Relaxed structures: Fm-3m Rb2TeCl6(100) on Pbca HfO2(010)

1 cell of Rb2TeCl6(100) on 2 of HfO2(010), with [01-1] along [10-1]; the film is strained by +2.8% and −0.7% in the plane and −0.6% along its normal. The learned potential PET-MAD placed the film on the substrate, for up to three pairs of terminations. DFT then relaxed up to 6 Å on each side of the interface, with the rest of the substrate held and the rest of the film rigid, and the same atoms of each slab alone.

The interface (24 Cl, 32 Hf, 64 O, 8 Rb and 4 Te atoms), relaxed in r2SCAN+rVV10:
132
Lattice="5.037 5.2138 0 -5.037 5.2138 0 0 0 56" pbc="T T F"
O -2.98 3.417 7.401
O 2.057 3.417 7.401
O -0.464 4.408 7.404
O -0.464 9.621 7.404
Hf -1.346 2.945 8.409
Hf -3.865 4.876 8.408
Hf 1.172 4.876 8.408
Hf -1.346 8.159 8.409
O -0.033 1.41 9.217
O -2.551 6.411 9.216
O 2.486 6.411 9.216
O -0.033 6.624 9.217
O -2.48 3.921 9.829
O 0.038 3.901 9.83
O 2.557 3.921 9.829
O 0.038 9.114 9.83
Hf 1.271 2.375 10.665
Hf -1.247 5.445 10.664
Hf 3.79 5.445 10.664
Hf 1.271 7.589 10.665
O 0.634 0.657 11.607
O -1.885 1.951 11.609
O 0.634 5.871 11.607
O -1.885 7.165 11.609
O 0.655 3.249 12.423
O -1.864 4.573 12.423
O 3.173 4.573 12.423
O 0.655 8.463 12.423
Hf -1.23 2.79 13.364
Hf -3.749 5.031 13.364
Hf 1.288 5.031 13.364
Hf -1.23 8.004 13.364
O -0.012 1.242 14.278
O -0.012 6.456 14.278
O -2.531 6.579 14.278
O 2.506 6.579 14.278
O -2.506 3.849 14.747
O 2.531 3.849 14.747
O 0.012 3.972 14.747
O 0.012 9.185 14.747
Hf 1.23 2.424 15.661
Hf -1.288 5.397 15.661
Hf 3.749 5.397 15.661
Hf 1.23 7.638 15.661
O -0.662 1.962 16.594
O -3.181 5.859 16.594
O 1.856 5.859 16.594
O -0.662 7.176 16.594
O 1.856 3.252 17.414
O -0.662 4.569 17.414
O 4.375 4.569 17.414
O 1.856 8.466 17.414
Hf -1.288 2.79 18.348
Hf -3.807 5.031 18.348
Hf 1.23 5.031 18.348
Hf -1.288 8.004 18.348
O 0.012 1.365 19.262
O -2.506 6.456 19.262
O 2.531 6.456 19.262
O 0.012 6.579 19.262
O -0.012 3.849 19.73
O -2.531 3.972 19.73
O 2.506 3.972 19.73
O -0.012 9.063 19.73
Hf 1.288 2.424 20.644
Hf -1.23 5.397 20.644
Hf 3.807 5.397 20.644
Hf 1.288 7.638 20.644
O -1.869 1.956 21.597
O -4.377 5.85 21.574
O 0.662 5.854 21.587
O -1.833 7.191 21.557
O 0.662 3.257 22.407
O -1.883 4.543 22.403
O 3.167 4.575 22.4
O 0.641 8.469 22.381
Hf -3.785 4.968 23.331
Hf 1.309 5.029 23.339
Hf -1.23 8.066 23.336
Hf -1.26 2.812 23.351
O -2.497 6.545 24.093
O 0.023 1.266 24.17
O 0.038 6.542 24.215
O 2.553 6.532 24.276
O -0.011 4.037 24.705
O -2.545 3.813 24.817
O 2.525 3.838 24.801
O -0.018 9.204 24.75
Hf 1.2 2.348 25.478
Hf -1.354 5.509 25.482
Hf 1.198 7.444 25.733
Hf 3.818 5.576 25.755
O -0.41 1.979 26.559
O -2.91 6.203 26.559
O 2.206 6.075 26.738
O -0.325 6.622 26.716
Cl 0.154 9.403 27.762
Rb -1.907 7.121 28.85
Te 0.515 9.716 30.7
Cl -1.994 4.5 30.825
Cl 0.503 1.81 30.863
Cl 3.053 4.489 30.954
Cl 0.566 7.2 30.97
Cl 0.577 9.758 33.135
Cl 0.514 4.485 33.25
Rb 3.072 7.126 33.209
Rb -1.983 7.101 33.287
Cl 0.451 1.938 35.773
Cl 3.074 4.415 35.771
Te 0.535 4.494 35.772
Cl -2.001 4.58 35.77
Cl 0.615 7.048 35.772
Cl 0.535 4.496 38.31
Rb -1.984 7.104 38.288
Rb 3.052 7.107 38.297
Cl 0.536 9.709 38.277
Cl 0.616 1.835 40.814
Cl -1.963 4.415 40.813
Cl 3.036 4.58 40.812
Cl 0.451 7.152 40.815
Te 0.535 9.708 40.814
Rb 3.052 7.104 43.287
Cl 0.528 4.501 43.417
Rb -1.985 7.104 43.401
Cl 0.535 9.706 43.364
Cl 0.517 1.939 45.818
Cl 0.564 7.047 45.834
Cl -2.015 4.466 45.885
Cl 3.082 4.523 45.862
Te 0.535 4.498 45.95
Rb 3.079 7.088 47.917
Cl 0.548 4.489 48.544

The strained slab of Fm-3m Rb2TeCl6(100) alone (24 Cl, 8 Rb and 4 Te atoms), relaxed in r2SCAN+rVV10:
36
Lattice="5.037 5.2138 0 -5.037 5.2138 0 0 0 33.6" pbc="T T F"
Cl 0.55 9.665 6.582
Rb -1.954 7.08 7.167
Cl 0.546 1.821 9.242
Cl 3.042 4.427 9.238
Cl -1.939 4.527 9.246
Te 0.549 9.693 9.171
Cl 0.546 7.137 9.287
Cl 0.55 4.474 11.739
Rb 3.068 7.096 11.688
Cl 0.541 9.715 11.698
Rb -1.973 7.091 11.795
Cl 0.465 1.923 14.28
Cl 3.087 4.4 14.278
Te 0.548 4.479 14.279
Cl -1.988 4.565 14.277
Cl 0.629 7.033 14.279
Cl 0.548 4.48 16.817
Rb -1.971 7.089 16.795
Rb 3.065 7.091 16.804
Cl 0.549 9.693 16.784
Cl 0.629 1.819 19.321
Cl -1.95 4.4 19.32
Cl 3.049 4.565 19.319
Cl 0.465 7.136 19.322
Te 0.548 9.693 19.321
Rb 3.066 7.089 21.794
Cl 0.541 4.486 21.924
Rb -1.972 7.088 21.908
Cl 0.548 9.691 21.871
Cl 0.53 1.923 24.325
Cl 0.577 7.032 24.341
Cl -2.002 4.451 24.392
Cl 3.095 4.508 24.369
Te 0.548 4.482 24.457
Rb 3.092 7.073 26.424
Cl 0.561 4.474 27.051
